Relaxed structures from a DFT study of a vacancy of Si in SiGe (F-43m)

They can include metastable forms and reference structures, such as a clean host or a free molecule. Learned potentials proposed many of the starting structures, and made any amorphous part.

A periodic cell (Ge128Si127, charge -1, net moment 1 μB), relaxed in r2SCAN:
255
Lattice="-11.0935 11.0935 11.0935 11.0935 -11.0935 11.0935 11.0935 11.0935 -11.0935" pbc="T T T"
Si 9.704 6.936 -6.933
Si 9.703 12.481 -6.934
Ge 8.32 5.546 -5.546
Ge 13.868 5.547 -5.545
Ge 5.545 8.323 -5.545
Ge 11.093 8.32 -5.546
Ge 8.316 11.095 -5.545
Si 4.159 4.159 -4.16
Si 9.707 4.16 -4.157
Si 15.253 4.159 -4.156
Si 6.933 6.934 -4.16
Si 12.48 6.933 -4.157
Si 9.705 9.707 -4.16
Si 6.926 12.485 -4.164
Ge 2.773 2.771 -2.773
Ge 8.321 2.77 -2.771
Ge 13.864 2.775 -2.767
Ge 19.407 2.774 -2.767
Ge 5.547 5.546 -2.772
Ge 11.096 5.544 -2.768
Ge 2.774 8.324 -2.774
Ge 8.321 8.318 -2.771
Ge 5.545 11.094 -2.774
Ge 8.316 13.865 -2.774
Ge 5.527 16.63 -2.791
Si 9.711 1.39 -1.38
Si 15.249 1.39 -1.375
Si 20.798 1.385 -1.386
Si 1.386 4.159 -1.386
Si 6.936 4.159 -1.384
Si 12.479 4.16 -1.374
Si 18.015 4.159 -1.375
Si 4.16 6.934 -1.387
Si 9.709 6.931 -1.381
Si 15.25 6.929 -1.38
Si 6.933 9.707 -1.387
Si 4.155 12.484 -1.392
Si 6.924 15.255 -1.395
Si 4.156 18.023 -1.396
Ge 8.321 0 0.002
Ge 13.857 0.022 0.023
Ge 19.408 0.003 0.004
Ge -0.002 2.773 0.001
Ge 5.55 2.771 0.002
Ge 11.097 2.769 0.016
Ge 16.617 2.783 0.023
Ge 2.774 5.546 0.001
Ge 8.329 5.541 0.009
Ge 13.87 5.543 0.015
Ge 5.549 8.318 0.002
Ge 11.098 8.312 0.008
Ge 2.774 11.094 -0.003
Ge 8.322 11.09 0.002
Ge 5.545 13.865 -0.003
Ge 2.77 16.637 -0.006
Si 4.162 -1.387 1.386
Si 9.712 -1.379 1.393
Si 15.249 -1.377 1.391
Si 20.798 -1.387 1.386
Si 1.386 1.384 1.385
Si 6.942 1.39 1.393
Si 12.498 1.433 1.438
Si 18.016 1.39 1.391
Si 15.205 4.141 1.439
Si 4.162 4.16 1.387
Si 9.73 4.166 1.41
Si 1.386 6.935 1.386
Si 6.939 6.93 1.39
Si 12.474 6.912 1.408
Si 4.16 9.706 1.386
Si 9.709 9.701 1.389
Si 1.385 12.481 1.384
Si 6.933 12.48 1.386
Si 4.159 15.254 1.384
Si 1.387 18.026 1.384
Ge 2.773 -2.774 2.772
Ge 8.321 -2.77 2.772
Ge 13.863 -2.767 2.777
Ge 19.408 -2.768 2.774
Ge -0.002 0 2.774
Ge 5.551 0.001 2.772
Ge 11.092 0.018 2.776
Ge 16.619 0.021 2.783
Ge 2.775 2.772 2.773
Ge 8.338 2.769 2.78
Ge 19.406 2.776 2.777
Ge -0.002 5.547 2.773
Ge 5.552 5.543 2.777
Ge 11.151 5.491 2.823
Ge 16.621 5.546 2.776
Ge 2.774 8.319 2.774
Ge 8.332 8.308 2.778
Ge 13.87 8.303 2.779
Ge -0.001 11.093 2.772
Ge 5.549 11.091 2.774
Ge 11.096 11.088 2.777
Ge -2.773 13.867 2.772
Ge 2.773 13.866 2.772
Ge -0.002 16.641 2.772
Ge 13.735 2.902 2.916
Si 15.208 1.43 4.145
Si 4.163 -4.157 4.16
Si 9.708 -4.157 4.161
Si 15.252 -4.157 4.159
Si 1.387 -1.387 4.16
Si 6.946 -1.375 4.162
Si 12.481 -1.372 4.161
Si 18.016 -1.377 4.16
Si 4.164 1.387 4.161
Si 9.765 1.439 4.186
Si 1.386 4.16 4.16
Si 6.946 4.16 4.16
Si 18.012 4.159 4.161
Si -1.391 6.932 4.161
Si 4.162 6.933 4.16
Si 9.734 6.906 4.153
Si 15.202 6.878 4.183
Si 1.386 9.706 4.161
Si 6.938 9.702 4.161
Si 12.479 9.694 4.16
Si -1.39 12.477 4.16
Si 4.16 12.479 4.161
Si 9.707 12.477 4.161
Si -4.161 15.253 4.16
Si 1.386 15.254 4.16
Ge 11.255 2.915 5.41
Ge 13.73 5.394 5.417
Ge 8.321 -5.545 5.547
Ge 13.866 -5.545 5.547
Ge 5.553 -2.767 5.546
Ge 11.096 -2.766 5.544
Ge 2.775 0 5.546
Ge 8.345 0.024 5.538
Ge -0.002 2.774 5.547
Ge 5.554 2.776 5.545
Ge 16.622 2.773 5.549
Ge -2.781 5.543 5.544
Ge 2.775 5.547 5.549
Ge -0.002 8.319 5.547
Ge 5.55 8.318 5.55
Ge -2.78 11.086 5.546
Ge 2.773 11.093 5.549
Ge 8.321 11.09 5.55
Ge -5.548 13.865 5.546
Ge -0.001 13.865 5.548
Ge 5.546 13.867 5.549
Ge 13.866 0.017 5.55
Ge 8.339 5.54 5.551
Ge 11.099 8.302 5.55
Si 9.704 -6.933 6.937
Si 6.934 -4.158 6.935
Si 12.479 -4.157 6.933
Si 4.163 -1.386 6.934
Si 9.711 -1.376 6.931
Si 15.248 -1.38 6.929
Si 1.387 1.387 6.933
Si 6.945 1.39 6.93
Si 12.46 1.43 6.892
Si 9.763 4.135 6.883
Si -1.391 4.161 6.933
Si 4.164 4.159 6.933
Si 15.21 4.177 6.893
Si -4.171 6.929 6.931
Si 1.386 6.936 6.936
Si 6.942 6.927 6.929
Si 12.501 6.879 6.887
Si -1.389 9.705 6.935
Si 4.161 9.707 6.936
Si 9.712 9.698 6.93
Si -4.161 12.477 6.934
Si 1.387 12.48 6.937
Si 6.933 12.479 6.936
Ge 5.546 -5.545 8.323
Ge 11.093 -5.545 8.32
Ge 2.776 -2.774 8.323
Ge 8.323 -2.768 8.317
Ge 0 -0.001 8.321
Ge 5.553 0.003 8.317
Ge 11.103 0.019 8.302
Ge 2.775 2.773 8.32
Ge 8.345 2.783 8.297
Ge 13.868 2.77 8.304
Ge -0.002 5.547 8.32
Ge 5.551 5.548 8.32
Ge 11.093 5.545 8.303
Ge -2.779 8.316 8.317
Ge 2.772 8.325 8.327
Ge 8.321 8.318 8.32
Ge 13.857 8.296 8.298
Ge -5.551 11.087 8.317
Ge -0.003 11.093 8.323
Ge 5.543 11.096 8.326
Ge 11.092 11.089 8.32
Si 9.705 -4.159 9.707
Si 1.387 -1.389 9.709
Si 6.933 -1.387 9.707
Si 12.478 -1.379 9.699
Si -1.388 1.386 9.707
Si 4.162 1.385 9.707
Si 9.71 1.389 9.698
Si 1.387 4.16 9.707
Si 6.946 4.158 9.696
Si 12.481 4.158 9.692
Si -1.389 6.935 9.707
Si 4.162 6.935 9.707
Si 9.712 6.927 9.7
Si -4.16 9.706 9.707
Si 1.387 9.717 9.718
Si 6.933 9.706 9.707
Si 12.481 9.695 9.697
Si -6.932 12.477 9.707
Ge 8.316 -5.545 11.096
Ge 5.546 -2.775 11.095
Ge 11.094 -2.77 11.09
Ge 2.775 -0.004 11.095
Ge 8.323 0.003 11.089
Ge 0 2.772 11.094
Ge 5.553 2.774 11.088
Ge 11.096 2.776 11.087
Ge -2.778 5.546 11.09
Ge 2.773 5.548 11.094
Ge 8.321 5.548 11.09
Ge -5.55 8.317 11.089
Ge -0.002 8.324 11.096
Ge 5.543 8.325 11.097
Ge 11.091 8.318 11.09
Ge -8.321 11.087 11.088
Si 9.703 -6.935 12.481
Si 6.925 -4.166 12.486
Si 4.156 -1.395 12.486
Si 9.705 -1.387 12.479
Si 1.386 1.384 12.481
Si 6.934 1.385 12.479
Si -1.389 4.16 12.479
Si 4.163 4.16 12.478
Si 9.707 4.159 12.477
Si -4.16 6.935 12.479
Si 1.387 6.937 12.481
Si 6.933 6.935 12.479
Ge 8.316 -2.775 13.866
Ge 5.546 -0.004 13.866
Ge -2.773 2.772 13.868
Ge 2.774 2.772 13.866
Ge -5.547 5.547 13.866
Ge -0.001 5.548 13.866
Ge 5.546 5.548 13.867
Si 6.921 -1.399 15.255
Si 4.159 1.383 15.254
Si -4.16 4.16 15.254
Si 1.386 4.16 15.253
Ge 5.522 -2.798 16.631
Ge 2.77 -0.007 16.638
Ge -0.001 2.772 16.642
Si 4.156 -1.399 18.024
Si 1.387 1.383 18.027

A periodic cell (Ge128Si127, charge -1, net moment 1 μB), relaxed in HSE06:
255
Lattice="-11.1025 11.1025 11.1025 11.1025 -11.1025 11.1025 11.1025 11.1025 -11.1025" pbc="T T T"
Si 9.714 9.715 -9.715
Ge 8.325 8.328 -8.326
Si 9.714 6.939 -6.938
Si 9.711 12.491 -6.938
Ge 8.326 5.552 -5.549
Ge 13.878 5.554 -5.55
Ge 5.549 8.331 -5.548
Ge 11.102 8.327 -5.549
Ge 8.323 11.104 -5.548
Si 4.166 4.164 -4.16
Si 9.714 4.164 -4.159
Si 15.264 4.164 -4.161
Si 6.939 6.941 -4.16
Si 12.489 6.939 -4.159
Si 9.712 9.715 -4.16
Si 6.93 12.496 -4.166
Ge 2.775 2.775 -2.775
Ge 8.326 2.774 -2.772
Ge 13.874 2.779 -2.771
Ge 11.104 5.549 -2.769
Ge 5.557 5.55 -2.768
Ge 2.776 8.331 -2.776
Ge 8.329 8.324 -2.769
Ge 5.549 11.104 -2.775
Ge 11.103 11.096 -2.768
Ge 8.322 13.877 -2.776
Ge 5.524 16.644 -2.801
Si 4.164 1.387 -1.388
Si 9.717 1.393 -1.38
Si 15.262 1.391 -1.383
Si 1.387 4.164 -1.388
Si 6.951 4.165 -1.374
Si 12.49 4.164 -1.375
Si 4.164 6.941 -1.387
Si 9.718 6.936 -1.375
Si 15.26 6.936 -1.38
Si 6.938 9.715 -1.387
Si 12.488 9.703 -1.374
Si 4.157 12.496 -1.395
Si 9.712 12.489 -1.387
Si 6.925 15.268 -1.4
Si 4.158 18.039 -1.398
Ge 8.326 0.002 0.002
Ge 13.873 0.008 0.008
Ge 19.426 0.002 0.002
Ge -0.002 2.777 0.001
Ge 5.554 2.774 0.002
Ge 11.097 2.782 0.017
Ge 16.645 2.78 0.008
Ge 8.351 5.542 0.027
Ge 2.776 5.552 0.001
Ge 13.871 5.556 0.017
Ge 5.556 8.324 0.004
Ge 11.111 8.302 0.027
Ge 2.776 11.105 -0.004
Ge 8.329 11.097 0.004
Ge 5.549 13.877 -0.003
Ge 2.771 16.651 -0.007
Si 4.164 -1.387 1.387
Si 9.717 -1.379 1.393
Si 15.262 -1.382 1.391
Si 1.387 1.386 1.386
Si 6.946 1.394 1.394
Si 12.493 1.407 1.407
Si 18.036 1.391 1.391
Si 4.166 4.165 1.389
Si 9.764 4.184 1.445
Si 15.246 4.161 1.407
Si 1.386 6.943 1.385
Si 6.948 6.936 1.392
Si 12.469 6.889 1.445
Si 4.164 9.715 1.386
Si 9.717 9.705 1.392
Si 1.386 12.492 1.385
Si 6.938 12.489 1.386
Si 4.161 15.267 1.385
Si 1.388 18.041 1.385
Ge 2.775 -2.775 2.775
Ge 8.326 -2.771 2.774
Ge 13.874 -2.77 2.779
Ge -0.002 0.001 2.777
Ge 5.554 0.002 2.774
Ge 11.097 0.018 2.782
Ge 16.645 0.008 2.78
Ge 2.776 2.775 2.775
Ge 8.344 2.777 2.777
Ge 13.835 2.819 2.818
Ge 19.423 2.779 2.779
Ge 5.557 5.549 2.779
Ge -0.002 5.554 2.775
Ge 16.636 5.556 2.782
Ge 2.776 8.327 2.776
Ge 8.346 8.307 2.786
Ge 13.876 8.309 2.777
Ge -0.001 11.104 2.774
Ge 5.555 11.098 2.777
Ge 11.104 11.096 2.779
Ge -2.777 13.878 2.775
Ge 2.776 13.877 2.774
Ge -0.001 16.654 2.774
Ge 11.239 5.414 2.937
Si 9.755 6.898 4.149
Si 4.166 -4.159 4.164
Si 9.714 -4.159 4.164
Si 15.264 -4.16 4.164
Si 1.387 -1.387 4.164
Si 6.951 -1.374 4.165
Si 12.49 -1.374 4.163
Si 18.038 -1.385 4.164
Si 4.166 1.389 4.165
Si 9.765 1.447 4.185
Si 15.246 1.408 4.16
Si 1.387 4.163 4.163
Si 6.953 4.165 4.165
Si 18.028 4.164 4.163
Si -1.393 6.939 4.164
Si 4.166 6.939 4.163
Si 15.207 6.888 4.185
Si 1.386 9.715 4.163
Si 6.948 9.706 4.162
Si 12.488 9.7 4.165
Si -1.392 12.488 4.164
Si 4.164 12.489 4.163
Si 9.715 12.488 4.163
Si -4.165 15.266 4.164
Si 1.387 15.266 4.164
Ge 11.242 2.941 5.412
Ge 13.713 5.412 5.413
Ge 11.104 -2.768 5.549
Ge 8.352 0.027 5.542
Ge 5.557 2.779 5.549
Ge -2.784 5.549 5.549
Ge 8.326 -5.549 5.551
Ge 13.878 -5.55 5.553
Ge 5.557 -2.767 5.55
Ge 2.776 0.001 5.552
Ge 13.871 0.018 5.556
Ge -0.002 2.775 5.553
Ge 16.636 2.782 5.556
Ge 2.776 5.551 5.551
Ge 8.342 5.554 5.554
Ge -0.003 8.327 5.551
Ge 5.553 8.326 5.553
Ge 11.099 8.311 5.554
Ge -2.784 11.096 5.55
Ge 2.774 11.103 5.552
Ge 8.327 11.1 5.553
Ge -5.553 13.877 5.552
Ge -0.003 13.877 5.553
Ge 5.55 13.879 5.552
Si 9.714 -6.938 6.939
Si 6.939 -4.16 6.941
Si 12.489 -4.159 6.939
Si 4.164 -1.386 6.941
Si 9.718 -1.375 6.935
Si 15.26 -1.379 6.936
Si 1.387 1.385 6.943
Si 6.949 1.393 6.936
Si 12.468 1.447 6.888
Si 9.756 4.149 6.897
Si -1.393 4.164 6.939
Si 4.166 4.163 6.939
Si 15.207 4.185 6.889
Si -4.177 6.936 6.935
Si 1.386 6.939 6.939
Si 6.944 6.936 6.936
Si 12.504 6.897 6.898
Si -1.392 9.714 6.941
Si 4.163 9.715 6.939
Si 9.717 9.709 6.936
Si -4.166 12.489 6.941
Si 1.386 12.491 6.942
Si 6.938 12.49 6.939
Ge 8.325 -8.326 8.328
Ge 5.549 -5.548 8.33
Ge 11.102 -5.549 8.327
Ge 2.776 -2.775 8.331
Ge 8.33 -2.768 8.324
Ge 5.556 0.004 8.324
Ge 11.111 0.027 8.302
Ge 2.776 2.776 8.327
Ge 8.346 2.786 8.307
Ge 13.876 2.777 8.309
Ge -0.003 5.552 8.327
Ge 5.553 5.553 8.326
Ge 11.099 5.554 8.311
Ge -2.784 8.324 8.324
Ge 2.774 8.328 8.328
Ge 8.326 8.327 8.327
Ge 13.867 8.307 8.307
Ge -5.556 11.097 8.324
Ge -0.004 11.104 8.33
Ge 5.548 11.105 8.33
Ge 11.1 11.1 8.326
Si 9.714 -9.715 9.715
Si 6.936 -6.938 9.717
Si 9.712 -4.16 9.714
Si 6.938 -1.387 9.715
Si 12.488 -1.374 9.702
Si 4.164 1.387 9.715
Si 9.717 1.393 9.705
Si 1.386 4.164 9.715
Si 6.947 4.163 9.706
Si 12.488 4.165 9.7
Si -1.392 6.941 9.714
Si 4.163 6.939 9.715
Si 9.717 6.936 9.71
Si -4.165 9.715 9.715
Si 1.386 9.717 9.717
Si 6.938 9.715 9.715
Si 12.491 9.706 9.706
Ge 8.323 -5.548 11.104
Ge 5.549 -2.775 11.104
Ge 11.103 -2.767 11.096
Ge 2.776 -0.003 11.104
Ge 8.329 0.004 11.097
Ge -0.001 2.774 11.103
Ge 5.555 2.777 11.098
Ge 11.104 2.779 11.096
Ge -2.784 5.55 11.096
Ge 2.774 5.553 11.103
Ge 8.327 5.553 11.1
Ge -5.556 8.324 11.097
Ge -0.004 8.331 11.104
Ge 5.548 8.33 11.105
Ge 11.1 8.326 11.1
Ge -8.329 11.098 11.098
Si 9.711 -6.938 12.491
Si 6.93 -4.166 12.496
Si 4.157 -1.395 12.496
Si 9.712 -1.386 12.489
Si 1.386 1.385 12.492
Si 6.938 1.387 12.489
Si -1.392 4.164 12.487
Si 4.164 4.163 12.489
Si 9.714 4.163 12.488
Si -4.165 6.941 12.489
Si 1.386 6.942 12.491
Si 6.938 6.939 12.49
Ge 8.322 -2.776 13.877
Ge 5.549 -0.003 13.877
Ge -2.777 2.775 13.878
Ge 2.776 2.774 13.877
Ge -5.553 5.552 13.877
Ge -0.003 5.553 13.877
Ge 5.55 5.553 13.879
Si 6.924 -1.4 15.268
Si 4.161 1.385 15.267
Si -4.165 4.164 15.266
Si 1.388 4.164 15.265
Ge 5.523 -2.801 16.644
Ge 2.771 -0.007 16.651
Ge 0 2.774 16.654
Si 4.158 -1.398 18.039
Si 1.388 1.385 18.041

A periodic cell (Ge128Si127, charge -1, net moment 1 μB), relaxed in HSE06:
255
Lattice="-11.1025 11.1025 11.1025 11.1025 -11.1025 11.1025 11.1025 11.1025 -11.1025" pbc="T T T"
Si 9.689 6.965 -6.942
Si 9.701 12.5 -6.938
Ge 8.315 5.56 -5.557
Ge 11.094 8.338 -5.557
Ge 8.303 11.121 -5.55
Si 4.161 4.163 -4.162
Si 12.487 6.945 -4.177
Si 6.929 6.951 -4.17
Si 9.702 9.724 -4.17
Si 6.902 12.509 -4.176
Ge 5.553 5.554 -2.776
Ge 11.103 5.551 -2.793
Ge 2.776 8.344 -2.777
Ge 8.325 8.328 -2.779
Ge 5.544 11.11 -2.77
Ge 11.099 11.1 -2.776
Ge 2.78 13.874 -2.758
Ge 8.309 13.877 -2.777
Ge 5.537 16.65 -2.76
Ge 2.771 19.416 -2.76
Si 4.167 1.386 -1.384
Si 1.387 4.163 -1.388
Si 6.948 4.16 -1.391
Si 12.49 4.163 -1.407
Si 18.032 4.167 -1.391
Si 4.168 6.946 -1.39
Si 9.718 6.935 -1.398
Si 1.386 9.717 -1.377
Si 6.939 9.714 -1.389
Si 12.493 9.705 -1.391
Si 4.162 12.491 -1.371
Si 9.707 12.485 -1.39
Si 1.387 15.266 -1.376
Ge 11.075 2.749 -0.065
Ge 13.904 5.578 -0.065
Ge 2.776 0.003 0.007
Ge 13.867 0.024 -0.001
Ge 19.411 0.009 0.008
Ge 5.562 2.774 0.003
Ge 16.629 2.786 -0.001
Ge 8.351 5.54 -0.001
Ge 2.779 5.553 -0.002
Ge -0.001 8.323 0.007
Ge 5.569 8.318 0.008
Ge 11.113 8.302 -0.001
Ge 2.783 11.095 0.014
Ge 8.336 11.084 0.008
Ge 0.001 13.88 0.013
Ge 5.558 13.87 0.014
Ge 2.773 16.652 0.013
Ge -0.008 19.437 0.014
Si 4.17 -1.38 1.396
Si 9.722 -1.367 1.395
Si 15.247 -1.358 1.393
Si 20.804 -1.375 1.395
Si 1.387 1.394 1.392
Si 6.959 1.395 1.395
Si 12.462 1.43 1.371
Si 18.011 1.406 1.393
Si 9.757 4.135 1.371
Si 4.172 4.167 1.386
Si 15.223 4.191 1.371
Si 1.388 6.932 1.392
Si 6.969 6.92 1.393
Si 12.518 6.896 1.371
Si -1.395 9.706 1.396
Si 4.176 9.701 1.395
Si 9.733 9.685 1.393
Si 1.389 12.485 1.396
Si 6.952 12.478 1.395
Si -1.394 15.267 1.396
Si 4.169 15.265 1.396
Si 1.386 18.047 1.396
Ge 13.583 3.07 2.749
Ge 11.396 5.257 2.75
Ge 2.777 -2.768 2.779
Ge 8.336 -2.762 2.778
Ge 13.868 -2.757 2.781
Ge 19.385 -2.732 2.782
Ge -0.008 0.011 2.78
Ge 5.564 0.009 2.778
Ge 11.096 0.042 2.782
Ge 16.541 0.113 2.792
Ge 2.78 2.783 2.776
Ge 8.368 2.769 2.782
Ge 19.41 2.786 2.781
Ge -0.005 5.544 2.776
Ge 5.57 5.541 2.781
Ge 16.612 5.557 2.782
Ge 8.439 8.214 2.792
Ge 2.783 8.315 2.78
Ge 13.884 8.285 2.782
Ge -0.002 11.095 2.779
Ge 5.595 11.058 2.782
Ge 11.112 11.083 2.781
Ge 2.787 13.866 2.781
Ge -0.013 16.666 2.781
Si 15.076 1.577 4.149
Si 9.903 6.75 4.149
Si 4.174 -4.153 4.163
Si 9.726 -4.152 4.163
Si 15.256 -4.151 4.165
Si 1.386 -1.378 4.162
Si 6.969 -1.358 4.17
Si 12.485 -1.355 4.163
Si 17.973 -1.32 4.161
Si 4.174 1.399 4.163
Si 9.814 1.487 4.219
Si 1.387 4.163 4.168
Si 6.972 4.158 4.163
Si 18.008 4.168 4.163
Si 15.166 6.84 4.219
Si -1.4 6.927 4.163
Si 4.176 6.929 4.165
Si 7.007 9.646 4.161
Si 1.389 9.704 4.162
Si 12.495 9.682 4.163
Si -1.399 12.479 4.163
Si 4.189 12.464 4.161
Si 9.724 12.477 4.165
Si 1.387 15.266 4.161
Ge 5.569 -2.757 5.545
Ge 2.779 0.013 5.544
Ge 8.376 0.049 5.545
Ge 11.308 2.981 5.487
Ge 13.672 5.345 5.487
Ge -0.004 8.314 5.544
Ge -2.795 11.084 5.545
Ge 2.784 11.091 5.545
Ge -0.005 13.873 5.544
Ge 5.562 13.869 5.545
Ge 2.78 16.658 5.544
Ge 13.875 -5.546 5.556
Ge 11.108 -2.757 5.552
Ge 16.635 -2.752 5.552
Ge 13.84 0.061 5.559
Ge -0.006 2.778 5.556
Ge 5.57 2.781 5.552
Ge 16.592 2.813 5.559
Ge -2.795 5.545 5.552
Ge 2.781 5.549 5.556
Ge 8.388 5.514 5.559
Ge 5.575 8.308 5.552
Ge 11.139 8.265 5.559
Ge 8.345 11.079 5.552
Si 9.716 -6.939 6.94
Si 6.954 -4.156 6.927
Si 12.489 -4.153 6.942
Si 4.171 -1.373 6.927
Si 9.723 -1.369 6.945
Si 15.247 -1.352 6.927
Si 1.388 1.389 6.94
Si 6.958 1.396 6.945
Si -1.399 4.164 6.942
Si 4.174 4.162 6.942
Si -4.183 6.931 6.945
Si 1.387 6.937 6.94
Si 6.975 6.92 6.927
Si -1.396 9.699 6.927
Si 4.176 9.705 6.933
Si 9.733 9.678 6.927
Si -4.179 12.482 6.927
Si 1.39 12.484 6.926
Si 6.949 12.478 6.933
Si -1.395 15.268 6.926
Si 4.169 15.263 6.926
Si 12.449 1.438 6.95
Si 9.764 4.122 6.95
Si 15.216 4.204 6.95
Si 12.531 6.889 6.95
Ge 5.565 -5.548 8.302
Ge 11.102 -5.547 8.329
Ge 2.779 -2.762 8.302
Ge 8.333 -2.767 8.324
Ge 5.559 0.006 8.324
Ge 11.106 0.013 8.342
Ge 2.779 2.775 8.329
Ge 8.34 2.779 8.342
Ge -0.004 5.551 8.329
Ge 5.568 5.552 8.326
Ge 11.098 5.555 8.344
Ge -2.785 8.32 8.324
Ge 2.778 8.329 8.327
Ge 8.334 8.319 8.332
Ge -5.558 11.094 8.324
Ge -0.004 11.088 8.302
Ge 5.553 11.101 8.323
Ge 11.101 11.085 8.326
Ge -8.327 13.874 8.329
Ge -2.79 13.874 8.302
Ge 2.775 13.878 8.31
Ge 8.324 13.875 8.327
Si 9.71 -4.162 9.718
Si 4.182 -4.145 9.668
Si 6.941 -1.386 9.715
Si 4.165 1.383 9.718
Si 9.712 1.385 9.734
Si -4.167 4.165 9.726
Si 1.387 4.163 9.715
Si 6.942 4.162 9.726
Si -6.937 6.941 9.734
Si -1.39 6.943 9.718
Si 4.17 6.944 9.713
Si 9.715 6.938 9.732
Si -9.714 9.712 9.726
Si -4.166 9.712 9.715
Si 1.384 9.724 9.712
Si 6.939 9.715 9.714
Si -1.407 12.472 9.668
Si 4.159 12.494 9.705
Si 9.709 12.483 9.713
Ge 11.098 -8.329 11.1
Ge 8.316 -5.55 11.105
Ge 5.551 -2.776 11.095
Ge 2.777 -0.011 11.105
Ge 8.324 -0.003 11.114
Ge -0.002 2.771 11.1
Ge 5.547 2.775 11.11
Ge -2.772 5.552 11.11
Ge 2.777 5.555 11.1
Ge 8.319 5.559 11.117
Ge -5.549 8.329 11.114
Ge -0.002 8.338 11.105
Ge 5.542 8.345 11.111
Ge -2.776 11.103 11.095
Si 9.705 -6.943 12.489
Si 6.918 -4.171 12.497
Si 4.156 -1.409 12.497
Si 1.384 1.378 12.489
Si 6.93 1.381 12.499
Si -1.382 4.163 12.495
Si 4.157 4.164 12.495
Si -4.155 6.946 12.499
Si 1.391 6.948 12.489
Si 6.925 6.951 12.498
Ge 8.313 -2.785 13.881
Ge 5.542 -0.014 13.881
Ge -2.765 2.768 13.882
Ge 2.768 2.771 13.879
Ge 8.319 2.773 13.882
Ge -5.544 5.553 13.882
Ge 0.007 5.556 13.879
Ge 5.54 5.558 13.882
Si 6.908 -1.418 15.273
Si 4.151 1.376 15.265
Si -4.153 4.162 15.265
Si 1.387 4.163 15.271
Si 6.928 4.165 15.265
Ge 5.502 -2.825 16.648
Ge 5.538 2.771 16.646
Ge -2.763 5.555 16.646
Ge 2.77 -0.019 16.655
Ge 0.002 2.77 16.658
Si 4.155 -1.407 18.048
Si 1.388 1.377 18.044
